Relaxed point defects in GaTe3In2 (P-3m1)

Each is one defect in a periodic cell, named by the atoms that it adds and removes. Nearby atoms may have rearranged, and its site needn't be the most stable one. Unless it was free, the lattice is the bulk crystal's, which may come from another functional.

In in place of one Te atom (Ga14In29Te41, charge -1), relaxed in r2SCAN+rVV10:
84
Lattice="-8.4724 -7.3373 0 2.1181 -11.006 0 2.1181 -3.6687 26.2457" pbc="T T T"
Ga -6.335 -11.04 1.216
Ga -2.116 -10.936 1.209
Ga -4.296 -7.345 1.213
Ga -2.14 -3.688 1.18
Ga 2.059 -11.017 1.438
Ga -0.01 -7.297 1.394
Ga -4.235 -14.671 1.464
In -6.373 -15.9 2.239
Te -0.095 -12.313 2.389
Te -4.17 -12.157 2.402
Te -6.337 -8.642 2.387
Te -2.183 -8.513 2.399
Te -4.151 -4.931 2.407
Te -0.017 -4.795 2.406
Te -4.265 -14.703 5.725
Te 2.113 -10.992 5.721
Te 0.02 -7.361 5.724
Te -6.363 -11.016 5.759
Te -2.125 -11.016 5.755
Te -4.234 -7.346 5.751
Te -2.126 -3.679 5.762
In -6.353 -15.911 7.205
In -2.13 -15.907 7.173
In -4.239 -12.256 7.165
In 0.011 -12.231 7.169
In -6.358 -8.558 7.163
In -2.102 -8.567 7.17
In 0 -4.917 7.172
In -4.229 -12.236 9.943
In 0.016 -12.214 9.949
In -6.358 -8.537 9.943
In -2.099 -8.542 9.95
In -2.121 -15.884 9.954
In 2.129 -8.551 9.986
In 0.008 -4.894 9.951
Te -4.216 -17.116 11.414
Te -6.338 -13.436 11.407
Te -2.099 -13.437 11.39
Te -4.225 -9.778 11.359
Te 0.01 -9.778 11.405
Te -2.111 -6.102 11.393
Te 0.017 -2.444 11.385
Te -4.249 -19.579 14.812
Te -2.125 -15.907 14.824
Te -4.242 -12.24 14.819
Te -0.011 -12.242 14.828
Te -2.131 -8.569 14.814
Te 2.108 -8.57 14.818
Te -0.007 -4.899 14.813
In -4.24 -17.136 16.256
In -6.358 -13.462 16.257
In -2.122 -13.465 16.269
In 2.119 -13.466 16.264
In -4.241 -9.792 16.257
In -0.007 -9.791 16.26
In -2.115 -6.126 16.259
In -4.235 -17.115 19.036
In -2.119 -13.44 19.049
In 2.119 -13.44 19.045
In -4.239 -9.766 19.036
In -0.003 -9.768 19.042
In -2.115 -6.104 19.041
In 2.113 -6.103 19.038
Te -2.11 -18.331 20.471
Te -4.235 -14.67 20.465
Te 0.009 -14.667 20.474
Te -6.345 -10.995 20.468
Te -2.118 -10.991 20.47
Te 2.122 -10.992 20.468
Te 0.008 -7.326 20.476
Te -0.037 -9.798 23.85
Te -4.255 -17.159 23.902
Te -0.041 -17.119 23.901
Te -2.141 -13.451 23.87
Te 2.122 -13.418 23.908
Te 2.107 -6.113 23.886
Te -4.296 -9.761 23.956
Ga -4.239 -14.716 25.039
Ga 0.02 -14.657 25.034
Ga -2.149 -10.998 25.041
Ga -0.008 -7.356 25.014
Ga -2.128 -18.329 25.229
Ga -6.383 -11.027 25.203
Ga 2.085 -10.979 25.173

Ga in place of one Te atom (Ga15In28Te41, charge +1), loosely relaxed in r2SCAN+rVV10:
84
Lattice="-8.4724 -7.3373 0 2.1181 -11.006 0 2.1181 -3.6687 26.2457" pbc="T T T"
Ga -4.248 -14.675 1.217
Ga -6.361 -11.006 1.204
Ga -2.13 -11.002 1.194
Ga 2.107 -11.004 1.201
Ga -4.244 -7.335 1.197
Ga -0.007 -7.333 1.211
Ga -2.125 -3.67 1.2
Te -6.353 -15.905 2.394
Te -4.227 -12.226 2.385
Te 0 -12.232 2.374
Te -6.346 -8.561 2.378
Te -2.115 -8.565 2.38
Te -4.224 -4.898 2.386
Te 0.008 -4.888 2.388
Te -4.216 -14.668 5.841
Te 2.122 -11.034 5.849
Te -6.36 -11.017 5.892
Te -2.13 -11.024 5.926
Te -4.225 -7.356 5.904
Te -0.023 -7.332 5.852
Te -2.102 -3.666 5.936
In -6.344 -15.902 7.214
In -2.124 -15.906 7.311
In -4.257 -12.26 7.334
In 0.023 -12.207 7.337
In -6.353 -8.567 7.321
In -2.089 -8.574 7.332
In 0.026 -4.918 7.341
In 2.155 -8.552 9.984
In -2.089 -15.865 10.088
In -4.227 -12.253 10.12
In 0.055 -12.214 10.126
In -6.34 -8.584 10.101
In -2.092 -8.562 10.122
In 0.012 -4.922 10.131
Te -4.226 -17.105 11.486
Te -2.072 -13.427 11.533
Te -4.208 -9.807 11.529
Te -2.119 -6.121 11.536
Te -6.332 -13.534 11.559
Te 0.111 -9.733 11.556
Te 0.036 -2.471 11.551
Ga 2.112 -8.748 14.024
Te -1.982 -15.744 14.755
Te -2.257 -8.678 14.802
Te -6.271 -8.574 14.802
Te -0.045 -4.923 14.812
Te -4.482 -12.556 14.918
Te 0.158 -11.863 14.901
In -4.392 -16.879 15.834
In 2.165 -13.423 16.182
In -2.037 -13.298 16.176
In 0.144 -9.223 16.206
In -2.182 -6.181 16.196
In -4.317 -9.998 16.251
In 1.768 -6.595 16.271
In -4.253 -17.071 18.697
In 2.132 -13.462 18.956
In -2.061 -13.39 18.955
In -4.239 -9.859 19.018
In -0.03 -9.703 18.973
In 2.049 -6.161 19.038
In -2.09 -6.14 18.978
Te -2.196 -18.329 20.256
Te -4.185 -14.703 20.286
Te 2.171 -10.947 20.258
Te 0.018 -14.678 20.382
Te -6.372 -11.038 20.432
Te -2.076 -10.992 20.445
Te -0.045 -7.336 20.541
Te -4.252 -17.122 23.838
Te -2.141 -13.452 23.826
Te 2.1 -13.442 23.838
Te -4.256 -9.774 23.847
Te -0.006 -9.788 23.85
Te 2.108 -6.118 23.848
Te -0.03 -17.124 23.852
Ga -2.129 -18.344 25.033
Ga -4.233 -14.682 25.02
Ga -0.007 -14.675 25.008
Ga -6.359 -11.008 25.015
Ga -2.119 -11.013 25.01
Ga 2.124 -11.009 25.028
Ga -0.003 -7.342 25.017

Ga in place of one Te atom (Ga15In28Te41, charge -1), relaxed in r2SCAN+rVV10:
84
Lattice="-8.4724 -7.3373 0 2.1181 -11.006 0 2.1181 -3.6687 26.2457" pbc="T T T"
Ga -6.35 -11.02 1.208
Ga -2.11 -10.963 1.204
Ga -4.256 -7.336 1.203
Ga -2.129 -3.684 1.186
Ga -4.321 -14.712 1.417
Ga 2.087 -10.909 1.388
Ga 0.081 -7.364 1.369
Ga -6.355 -15.9 2.029
Te -0.034 -12.278 2.367
Te -4.193 -12.186 2.373
Te -6.333 -8.596 2.361
Te -2.137 -8.53 2.379
Te -4.187 -4.907 2.382
Te -0.005 -4.847 2.388
Te -4.261 -14.693 5.746
Te 2.115 -10.989 5.747
Te -6.36 -11.012 5.771
Te -2.124 -11.013 5.771
Te 0.013 -7.354 5.754
Te -4.237 -7.342 5.771
Te -2.125 -3.675 5.776
In -6.351 -15.905 7.22
In -2.128 -15.902 7.192
In -4.238 -12.248 7.187
In 0.01 -12.228 7.19
In -6.357 -8.559 7.185
In -2.108 -8.567 7.193
In 0.002 -4.906 7.192
In -2.123 -15.884 9.973
In -4.231 -12.228 9.967
In 0.011 -12.211 9.972
In 2.123 -8.55 9.999
In -6.36 -8.541 9.965
In -2.106 -8.544 9.972
In 0.004 -4.887 9.971
Te -4.221 -17.114 11.427
Te -6.343 -13.436 11.422
Te -2.103 -13.439 11.41
Te -4.228 -9.774 11.391
Te 0.006 -9.775 11.428
Te -2.112 -6.1 11.412
Te 0.012 -2.44 11.41
Te -4.246 -19.579 14.81
Te -2.124 -15.907 14.815
Te -4.24 -12.241 14.815
Te -0.008 -12.242 14.818
Te -2.126 -8.569 14.808
Te 2.112 -8.57 14.812
Te -0.006 -4.898 14.809
In -4.236 -9.792 16.25
In -4.237 -17.135 16.25
In -6.357 -13.464 16.251
In -2.118 -13.465 16.259
In 2.119 -13.465 16.258
In -0.002 -9.792 16.252
In -2.114 -6.126 16.252
In -4.232 -17.115 19.029
In -2.117 -13.443 19.037
In 2.119 -13.444 19.036
In -4.235 -9.769 19.028
In 0.001 -9.769 19.032
In -2.113 -6.106 19.033
In 2.115 -6.106 19.03
Te -2.108 -18.334 20.462
Te -4.232 -14.67 20.457
Te 0.008 -14.669 20.465
Te -6.342 -10.998 20.458
Te -2.112 -10.996 20.458
Te 2.125 -10.997 20.456
Te 0.01 -7.328 20.468
Te -4.24 -17.153 23.873
Te -0.032 -17.128 23.897
Te -2.131 -13.455 23.859
Te 2.127 -13.434 23.874
Te -4.264 -9.772 23.903
Te -0.009 -9.801 23.858
Te 2.12 -6.107 23.878
Ga -4.23 -14.715 25.031
Ga 0.029 -14.663 25.026
Ga -2.13 -11.002 25.031
Ga 0.007 -7.353 25.017
Ga 2.12 -11 25.149
Ga -2.124 -18.351 25.188
Ga -6.36 -11.012 25.161

Ga in place of one Te atom (Ga15In28Te41, charge -3), loosely relaxed in r2SCAN+rVV10:
84
Lattice="-8.4724 -7.3373 0 2.1181 -11.006 0 2.1181 -3.6687 26.2457" pbc="T T T"
Ga -4.255 -14.673 1.183
Ga -6.358 -11.003 1.192
Ga -2.13 -10.996 1.188
Ga 2.113 -10.994 1.178
Ga -4.248 -7.338 1.182
Ga -0.018 -7.337 1.183
Ga -2.133 -3.674 1.177
Te -6.36 -15.89 2.387
Te -4.233 -12.229 2.388
Te 0.013 -12.23 2.372
Te -6.355 -8.552 2.385
Te -2.119 -8.55 2.392
Te -4.242 -4.887 2.382
Te -0.001 -4.889 2.383
Te -4.271 -14.698 5.846
Te -6.376 -11.027 5.849
Te 2.1 -11.002 5.848
Te -0.015 -7.367 5.839
Te -4.255 -7.347 5.84
Te -2.14 -3.695 5.833
Te -2.141 -11.026 5.865
In -6.374 -15.905 7.333
In -2.133 -15.91 7.303
In -4.264 -12.26 7.319
In -0.001 -12.255 7.296
In -6.369 -8.571 7.305
In -2.137 -8.568 7.306
In -0.017 -4.92 7.306
In -2.144 -15.916 10.092
In -4.304 -12.25 10.109
In 0.005 -12.21 10.08
In -2.114 -8.597 10.089
In 2.115 -8.556 10.133
In -6.341 -8.514 10.1
In 0.046 -4.904 10.101
Te -2.113 -13.44 11.479
Te -4.243 -9.795 11.515
Te -2.111 -6.126 11.484
Te 0.011 -2.437 11.501
Te -4.241 -17.103 11.596
Te -6.36 -13.485 11.628
Te 0.002 -9.784 11.565
Ga 2.085 -8.638 14.214
Te -2.088 -15.904 14.844
Te -4.22 -19.569 14.867
Te -4.248 -12.214 14.879
Te -0.037 -12.196 14.886
Te -2.188 -8.559 14.863
Te 0.014 -4.877 14.883
In -4.569 -16.846 16.001
In 0.302 -9.494 16.027
In 2.12 -6.608 16.042
In -2.122 -13.458 16.229
In 2.113 -13.427 16.221
In -2.103 -6.112 16.239
In -4.265 -9.799 16.284
In -4.215 -17.069 18.812
In 0.009 -9.739 18.838
In 2.139 -6.081 18.835
In -2.15 -13.448 19.001
In 2.137 -13.401 18.993
In -4.235 -9.771 19.049
In -2.082 -6.129 19.014
Te -2.134 -18.299 20.424
Te -4.244 -14.664 20.432
Te 0.011 -14.651 20.413
Te -6.36 -11.003 20.444
Te -2.071 -10.985 20.42
Te 2.145 -10.939 20.376
Te 0.056 -7.32 20.424
Te -4.256 -17.112 23.81
Te -0.014 -17.102 23.807
Te -2.128 -13.439 23.806
Te 2.114 -13.436 23.795
Te -4.246 -9.763 23.79
Te -0.013 -9.772 23.815
Te 2.118 -6.102 23.831
Ga -2.118 -18.329 24.997
Ga -4.224 -14.668 25.008
Ga 0.007 -14.654 24.997
Ga -6.347 -10.981 24.991
Ga -2.124 -10.993 24.994
Ga 2.115 -10.997 24.998
Ga -0.006 -7.322 24.992

Te in place of one In atom (Ga14In27Te43, charge +1), relaxed in r2SCAN+rVV10:
84
Lattice="-8.4724 -7.3373 0 2.1181 -11.006 0 2.1181 -3.6687 26.2457" pbc="T T T"
Ga -4.229 -14.672 1.199
Ga -6.349 -10.998 1.191
Ga -2.121 -11.009 1.195
Ga 2.123 -11.009 1.208
Ga -4.237 -7.331 1.202
Ga -0.003 -7.332 1.197
Ga -2.126 -3.669 1.187
Te -6.339 -15.895 2.372
Te -4.225 -12.232 2.375
Te 0.011 -12.24 2.37
Te -6.332 -8.563 2.391
Te -2.108 -8.568 2.366
Te -4.219 -4.893 2.392
Te 0.016 -4.879 2.359
Te -0.127 -7.252 5.745
Te 2.14 -11.127 5.767
Te -2.123 -10.995 5.837
Te -4.148 -14.644 5.855
Te -6.357 -10.997 5.878
Te -4.256 -7.346 5.929
Te -2.126 -3.719 5.899
In -6.393 -15.922 6.864
In -0.011 -12.246 7.236
In -4.228 -12.199 7.298
In -2.097 -8.576 7.324
In 0.033 -4.889 7.342
In -2.097 -15.928 7.4
In -6.353 -8.574 7.376
Te 1.207 -8.053 9.613
In 0.041 -12.282 10.009
In -4.192 -12.203 10.073
In -2.208 -8.588 10.12
In 0.015 -4.857 10.137
In -2.209 -15.909 10.177
In -6.415 -8.38 10.152
Te -4.329 -17.002 11.53
Te -6.269 -13.471 11.547
Te -2.063 -13.394 11.511
Te 2.115 -13.416 11.54
Te -4.339 -9.786 11.526
Te 0.023 -9.833 11.491
Te -2.105 -6.13 11.504
Te -4.235 -19.541 14.748
Te -4.301 -12.245 14.736
Te -0.006 -4.899 14.746
Te -2.144 -15.897 14.758
Te -0.026 -12.182 14.753
Te -2.122 -8.585 14.77
Te 2.087 -8.567 14.828
In 2.121 -13.439 16.144
In -4.237 -17.121 16.217
In -6.383 -13.453 16.227
In -2.14 -13.445 16.153
In -4.258 -9.8 16.174
In -2.132 -6.116 16.167
In -0.021 -9.783 16.256
In -2.132 -13.424 18.938
In 2.114 -13.427 18.932
In -4.237 -17.113 18.99
In -4.241 -9.785 18.96
In -0.016 -9.776 19.025
In -2.113 -6.109 18.951
In 2.107 -6.098 18.999
Te -2.1 -18.343 20.386
Te -4.223 -14.658 20.397
Te -0.002 -14.655 20.35
Te -6.365 -10.976 20.393
Te -2.139 -11.013 20.415
Te 2.126 -11.009 20.413
Te -0.007 -7.319 20.422
Te -4.235 -17.122 23.84
Te -0.008 -17.119 23.825
Te -2.113 -13.45 23.835
Te 2.116 -13.461 23.847
Te -4.241 -9.784 23.848
Te -0.004 -9.788 23.845
Te 2.118 -6.114 23.843
Ga -2.102 -18.345 25.017
Ga -4.215 -14.675 25.01
Ga 0.011 -14.686 25.017
Ga -6.342 -11.014 25.026
Ga -2.109 -11.012 25.019
Ga 2.133 -11.014 25.016
Ga 0.004 -7.34 25.005

Te in place of one In atom (Ga14In27Te43, charge -1), loosely relaxed in r2SCAN+rVV10:
84
Lattice="-8.4724 -7.3373 0 2.1181 -11.006 0 2.1181 -3.6687 26.2457" pbc="T T T"
Ga -4.257 -14.668 1.206
Ga -6.379 -11.001 1.185
Ga -2.174 -11.011 1.188
Ga 2.081 -11.022 1.201
Ga -4.268 -7.327 1.18
Ga -0.05 -7.317 1.201
Ga -2.158 -3.674 1.181
Te -6.382 -15.901 2.349
Te -4.266 -12.23 2.387
Te -0.045 -12.243 2.354
Te -6.356 -8.564 2.36
Te -2.153 -8.57 2.361
Te -4.246 -4.898 2.381
Te -0.018 -4.865 2.367
Te -0.289 -7.18 5.527
Te 2.027 -11.306 5.566
Te -4.281 -14.693 5.735
Te -4.435 -7.332 5.843
Te -2.27 -11.078 5.87
Te -6.464 -10.996 5.942
Te -2.298 -3.811 6.067
In 1.799 -8.693 6.503
In -2.222 -8.534 7.122
In -0.074 -12.254 7.223
In -4.396 -12.34 7.349
In -6.499 -8.508 7.4
In -0.036 -4.997 7.38
In -2.381 -15.996 7.468
Te -6.004 -16.031 9.147
In -1.977 -8.422 9.873
In 0.134 -12.124 9.969
In -4.333 -12.326 10.131
In -6.271 -8.358 10.198
In 0.195 -4.992 10.164
In -2.214 -15.911 10.276
Te 0.492 -9.455 10.981
Te -4.007 -9.758 11.306
Te -1.996 -13.307 11.429
Te 0.047 -2.419 11.415
Te -2.049 -6.109 11.469
Te -6.281 -13.257 11.84
Te -4.103 -17.149 11.887
Te -2.078 -15.871 14.839
Te -4.171 -12.223 14.84
Te 0.046 -12.207 14.829
Te -6.31 -8.598 14.83
Te -2.072 -8.56 14.84
Te 0.005 -4.883 14.819
Te 2.125 -8.577 14.851
In -4.191 -17.141 16.226
In -6.322 -13.441 16.216
In 2.161 -13.457 16.258
In -2.055 -13.436 16.274
In -4.181 -9.789 16.269
In 0.028 -9.787 16.294
In -2.085 -6.1 16.262
In -4.206 -17.118 19.003
In -2.079 -13.433 19.041
In 2.138 -13.444 19.031
In -4.203 -9.769 19.04
In -2.1 -6.104 19.033
In 2.14 -6.094 18.991
In 0.019 -9.777 19.059
Te -4.215 -14.667 20.433
Te -2.094 -18.33 20.471
Te 0.034 -14.668 20.479
Te -6.321 -11.004 20.456
Te -2.092 -10.997 20.494
Te 2.163 -10.998 20.462
Te 0.042 -7.313 20.456
Te -4.262 -17.128 23.848
Te -0.033 -17.125 23.836
Te -2.141 -13.453 23.826
Te -0.018 -9.785 23.833
Te 2.098 -6.116 23.841
Te 2.091 -13.457 23.855
Te -4.266 -9.782 23.852
Ga -2.129 -18.348 25.033
Ga -4.239 -14.678 25.015
Ga -0.022 -14.686 25.017
Ga -6.365 -11.018 25.029
Ga -2.124 -11.012 25.009
Ga 2.105 -11.011 25.028
Ga -0.012 -7.343 25.01

Te in place of one In atom (Ga14In27Te43, charge -3), loosely relaxed in r2SCAN+rVV10:
84
Lattice="-8.4724 -7.3373 0 2.1181 -11.006 0 2.1181 -3.6687 26.2457" pbc="T T T"
Ga -4.239 -14.653 1.221
Ga -6.373 -10.972 1.202
Ga -2.154 -10.998 1.197
Ga 2.089 -11.01 1.218
Ga -4.259 -7.318 1.204
Ga -0.044 -7.307 1.232
Ga -2.147 -3.64 1.199
Te -6.362 -15.888 2.366
Te -4.252 -12.205 2.397
Te -0.028 -12.218 2.397
Te -2.152 -8.57 2.387
Te -6.355 -8.538 2.4
Te -4.224 -4.886 2.4
Te -0.011 -4.84 2.382
Te -0.263 -7.163 5.487
Te -4.158 -14.566 5.641
Te 2.056 -11.107 5.687
Te -6.395 -10.955 5.926
Te -4.306 -7.318 5.893
Te -2.216 -11.003 5.989
Te -2.224 -3.57 6.032
In 1.974 -8.458 6.632
In -2.069 -8.478 7.284
In -0.047 -4.931 7.293
In -2.26 -15.885 7.36
In -4.369 -12.329 7.402
In -0.006 -12.07 7.426
In -6.441 -8.468 7.385
Te 1.609 -8.132 9.24
In 0.236 -5.278 10.042
In -1.755 -8.573 10.051
In -2.275 -15.976 10.153
In -4.359 -12.35 10.194
In 0.111 -12.047 10.212
In -6.368 -8.409 10.182
Te -4.112 -9.735 11.249
Te 0.04 -2.588 11.34
Te -2.053 -13.457 11.413
Te -2.101 -6.115 11.41
Te -4.283 -17.091 11.668
Te -0.038 -9.825 11.869
Te -6.284 -13.179 11.991
Te 0.027 -12.248 14.73
Te -6.352 -8.608 14.711
Te -2.125 -15.891 14.757
Te -4.21 -12.216 14.778
Te -2.147 -8.563 14.77
Te 2.112 -8.567 14.807
Te -0.042 -4.932 14.776
In -4.217 -17.177 16.142
In 2.129 -13.482 16.17
In -6.343 -13.439 16.173
In -2.081 -13.44 16.188
In -4.245 -9.77 16.206
In -0.022 -9.81 16.165
In -2.156 -6.118 16.211
In -4.215 -17.158 18.92
In 2.142 -13.487 18.949
In -0.015 -9.812 18.94
In 2.124 -6.108 18.946
In -2.081 -13.465 18.96
In -4.238 -9.793 18.984
In -2.139 -6.132 18.98
Te -2.125 -18.358 20.446
Te -4.224 -14.706 20.365
Te 0.034 -14.691 20.428
Te -6.339 -11.032 20.44
Te -2.109 -11.023 20.425
Te 2.13 -11.021 20.372
Te 0.019 -7.362 20.383
Te -0.017 -17.119 23.824
Te -2.129 -13.445 23.824
Te -0.019 -9.779 23.842
Te 2.101 -6.114 23.837
Te -4.258 -17.121 23.86
Te 2.104 -13.447 23.853
Te -4.261 -9.779 23.862
Ga -2.114 -18.334 25.042
Ga -4.231 -14.666 25.027
Ga -0.006 -14.681 25.023
Ga -6.361 -11.017 25.042
Ga -2.121 -11.01 25.029
Ga -0.006 -7.337 25.024
Ga 2.107 -11.006 25.052

Te in place of one In atom (Ga14In27Te43, charge -2, atomic moments summing to 0.5 μB), relaxed in r2SCAN+rVV10:
84
Lattice="-8.4724 -7.3373 0 2.1181 -11.006 0 2.1181 -3.6687 26.2457" pbc="T T T"
Ga -4.249 -14.66 1.214
Ga -6.377 -10.984 1.199
Ga -2.157 -10.999 1.201
Ga 2.091 -11.007 1.213
Ga -4.259 -7.323 1.202
Ga -0.042 -7.315 1.223
Ga -2.147 -3.657 1.2
Te -6.367 -15.89 2.371
Te -4.256 -12.215 2.39
Te -0.026 -12.226 2.384
Te -2.145 -8.565 2.387
Te -6.354 -8.548 2.39
Te -4.237 -4.889 2.396
Te -0.009 -4.858 2.386
Te -0.222 -7.203 5.536
Te -4.21 -14.607 5.719
Te 2.069 -11.159 5.666
Te -6.385 -10.959 5.915
Te -4.304 -7.331 5.894
Te -2.215 -11.012 5.953
Te -2.208 -3.644 5.98
In 1.96 -8.568 6.721
In -0.016 -12.154 7.338
In -2.078 -8.499 7.275
In -0.018 -4.938 7.289
In -2.243 -15.902 7.362
In -4.349 -12.301 7.396
In -6.431 -8.488 7.378
Te 1.684 -8.082 9.36
In 0.078 -12.122 10.11
In -1.977 -8.554 10.055
In 0.196 -5.167 10.057
In -2.277 -15.942 10.153
In -4.356 -12.3 10.191
In -6.403 -8.376 10.173
Te -2.066 -13.418 11.432
Te -4.2 -9.731 11.353
Te -2.106 -6.089 11.413
Te 0.015 -2.532 11.379
Te 0.066 -9.738 11.587
Te -4.243 -17.089 11.702
Te -6.301 -13.202 11.94
Te 0.023 -12.244 14.737
Te -6.332 -8.598 14.734
Te -2.116 -15.901 14.761
Te -4.2 -12.229 14.792
Te -2.119 -8.566 14.775
Te 2.121 -8.584 14.809
Te -0.026 -4.915 14.778
In -4.207 -17.17 16.169
In -6.343 -13.453 16.174
In -2.073 -13.46 16.193
In 2.143 -13.465 16.17
In -4.221 -9.786 16.208
In -0.005 -9.816 16.187
In -2.134 -6.12 16.21
In -4.21 -17.141 18.946
In 2.126 -13.453 18.948
In 2.126 -6.109 18.946
In -2.082 -13.453 18.963
In -4.22 -9.779 18.983
In -0.008 -9.806 18.961
In -2.127 -6.129 18.981
Te -2.113 -18.349 20.446
Te -4.215 -14.685 20.375
Te 0.032 -14.684 20.417
Te -6.343 -11.01 20.404
Te -2.106 -11.019 20.431
Te 2.138 -11.007 20.393
Te 0.022 -7.352 20.39
Te -0.024 -17.116 23.835
Te -2.136 -13.445 23.834
Te -0.016 -9.778 23.847
Te 2.1 -6.11 23.838
Te -4.26 -17.121 23.855
Te 2.098 -13.445 23.854
Te -4.259 -9.78 23.858
Ga -2.12 -18.34 25.039
Ga -4.238 -14.669 25.026
Ga -0.01 -14.678 25.028
Ga -6.362 -11.012 25.038
Ga -2.12 -11.007 25.029
Ga 2.109 -11.004 25.047
Ga -0.008 -7.332 25.026

Te in place of one Ga atom (Ga13In28Te43, charge +1), relaxed in r2SCAN+rVV10:
84
Lattice="-8.4724 -7.3373 0 2.1181 -11.006 0 2.1181 -3.6687 26.2457" pbc="T T T"
Ga -4.144 -14.633 1.145
Ga -6.333 -11.071 1.189
Ga -2.24 -10.979 1.204
Ga -4.11 -7.398 1.193
Ga 0.006 -7.207 1.156
Ga -2.236 -3.764 1.179
Te 2.041 -10.967 1.603
Te -4.278 -12.282 2.426
Te -1.971 -8.546 2.389
Te -4.27 -4.987 2.399
Te -0.049 -4.8 2.373
Te -6.302 -15.44 2.482
Te -0.385 -12.417 2.474
Te -5.931 -8.788 2.508
Te 2.107 -11.011 5.735
Te -4.229 -14.686 5.8
Te -6.365 -11.02 5.793
Te -2.136 -11.012 5.799
Te -4.237 -7.343 5.785
Te -0.008 -7.341 5.792
Te -2.128 -3.683 5.786
In -6.354 -15.917 7.208
In -2.108 -15.912 7.237
In -4.244 -12.242 7.228
In 0.008 -12.236 7.205
In -6.363 -8.561 7.2
In -2.121 -8.564 7.223
In -0.004 -4.901 7.231
In -2.114 -15.893 10.01
In -4.238 -12.22 10.002
In 0.009 -12.216 9.985
In 2.122 -8.556 9.987
In -6.365 -8.54 9.981
In -2.118 -8.542 9.998
In -0.002 -4.881 10.006
Te -4.232 -17.112 11.424
Te -6.346 -13.452 11.418
Te -2.102 -13.438 11.412
Te -4.238 -9.766 11.405
Te 0.007 -9.774 11.413
Te -2.11 -6.107 11.436
Te 0.009 -2.432 11.421
Te -4.243 -19.573 14.803
Te -2.126 -15.909 14.816
Te -4.241 -12.241 14.802
Te -0.012 -12.236 14.809
Te -2.12 -8.566 14.81
Te 2.112 -8.575 14.812
Te -0.012 -4.901 14.804
In -4.236 -17.136 16.243
In -6.357 -13.462 16.224
In -2.12 -13.461 16.237
In 2.119 -13.462 16.226
In -4.236 -9.794 16.223
In 0 -9.795 16.239
In -2.117 -6.124 16.242
In -4.238 -17.114 19.023
In -2.122 -13.439 19.014
In 2.119 -13.448 19
In -4.245 -9.775 18.997
In -0.003 -9.771 19.018
In -2.116 -6.105 19.022
In 2.114 -6.099 18.998
Te -2.11 -18.349 20.448
Te -4.241 -14.66 20.442
Te 0.007 -14.659 20.445
Te -6.348 -10.997 20.44
Te -2.123 -10.991 20.443
Te 2.119 -11.01 20.445
Te 0.017 -7.325 20.451
Te -4.234 -17.108 23.776
Te -0.016 -17.106 23.784
Te -2.118 -13.456 23.796
Te -0.012 -9.781 23.799
Te 2.107 -13.463 23.931
Te -4.264 -9.82 23.95
Te 2.103 -6.083 23.972
Ga -2.109 -18.314 24.982
Ga -4.187 -14.701 25.018
Ga -0.046 -14.703 25.028
Ga -2.059 -11.047 25.024
Ga 2.141 -10.956 24.99
Ga -0.057 -7.359 25.013
Ga -6.379 -10.994 25.114

Te in place of one Ga atom (Ga13In28Te43, charge -1), relaxed in r2SCAN+rVV10:
84
Lattice="-8.4724 -7.3373 0 2.1181 -11.006 0 2.1181 -3.6687 26.2457" pbc="T T T"
Ga -2.278 -10.909 1.15
Ga -6.446 -10.904 1.215
Ga -4.102 -7.396 1.217
Ga -2.212 -3.679 1.202
Ga -4.289 -14.712 1.291
Ga 0.187 -7.284 1.299
Te 0.023 -0.86 1.283
Te -4.28 -12.223 2.269
Te -4.255 -4.989 2.34
Te -1.939 -8.519 2.359
Te -0.064 -4.787 2.383
Te -0.479 -12.354 2.453
Te -6.303 -15.606 2.648
Te -5.751 -8.788 2.692
Te 2.113 -11.027 5.715
Te -4.203 -14.666 5.768
Te -6.362 -11.044 5.796
Te -2.136 -10.989 5.783
Te -4.226 -7.316 5.802
Te -0.018 -7.336 5.766
Te -2.123 -3.679 5.775
In -6.341 -15.91 7.137
In -2.11 -15.883 7.231
In -4.221 -12.239 7.215
In 0.005 -12.227 7.175
In -6.358 -8.572 7.17
In -2.111 -8.549 7.218
In -0.011 -4.909 7.214
In 2.127 -8.551 9.92
In -6.355 -8.547 9.949
In -2.104 -15.882 9.998
In -4.229 -12.215 9.984
In 0.003 -12.216 9.953
In -2.121 -8.548 9.986
In -0.01 -4.89 9.985
Te -4.24 -17.109 11.393
Te -6.345 -13.46 11.395
Te -2.098 -13.429 11.42
Te -4.24 -9.767 11.414
Te 0.026 -9.769 11.388
Te -2.11 -6.112 11.44
Te 0.009 -2.433 11.399
Te -4.245 -19.58 14.796
Te -2.13 -15.911 14.806
Te -4.244 -12.246 14.802
Te -0.005 -12.242 14.799
Te -2.119 -8.575 14.806
Te 2.111 -8.573 14.808
Te -0.007 -4.904 14.806
In -4.239 -17.142 16.243
In -6.357 -13.466 16.243
In -2.115 -13.464 16.239
In 2.119 -13.463 16.238
In -4.238 -9.798 16.23
In 0.002 -9.803 16.244
In -2.121 -6.127 16.241
In -4.239 -17.133 19.019
In -2.112 -13.443 19.014
In 2.115 -13.446 19.013
In -4.234 -9.778 19.005
In -0.006 -9.788 19.019
In -2.13 -6.112 19.017
In 2.109 -6.115 19.017
Te -4.227 -14.678 20.426
Te 0.008 -14.672 20.448
Te -6.345 -11 20.434
Te -0.007 -7.342 20.44
Te -2.114 -18.352 20.454
Te -2.119 -11.003 20.451
Te 2.118 -11.008 20.454
Te 2.078 -6.24 23.667
Te -2.146 -13.482 23.789
Te -0.048 -17.169 23.868
Te -4.23 -17.127 23.858
Te 2.124 -13.473 23.903
Te -4.277 -9.865 23.944
Te -0.006 -9.842 23.909
Ga -4.276 -14.666 25.016
Ga -0.029 -14.701 24.997
Ga 0.008 -7.357 25.02
Ga 2.075 -3.871 24.971
Ga -2.151 -18.391 25.118
Ga -2.108 -11.095 25.055
Ga 2.177 -11.009 25.121
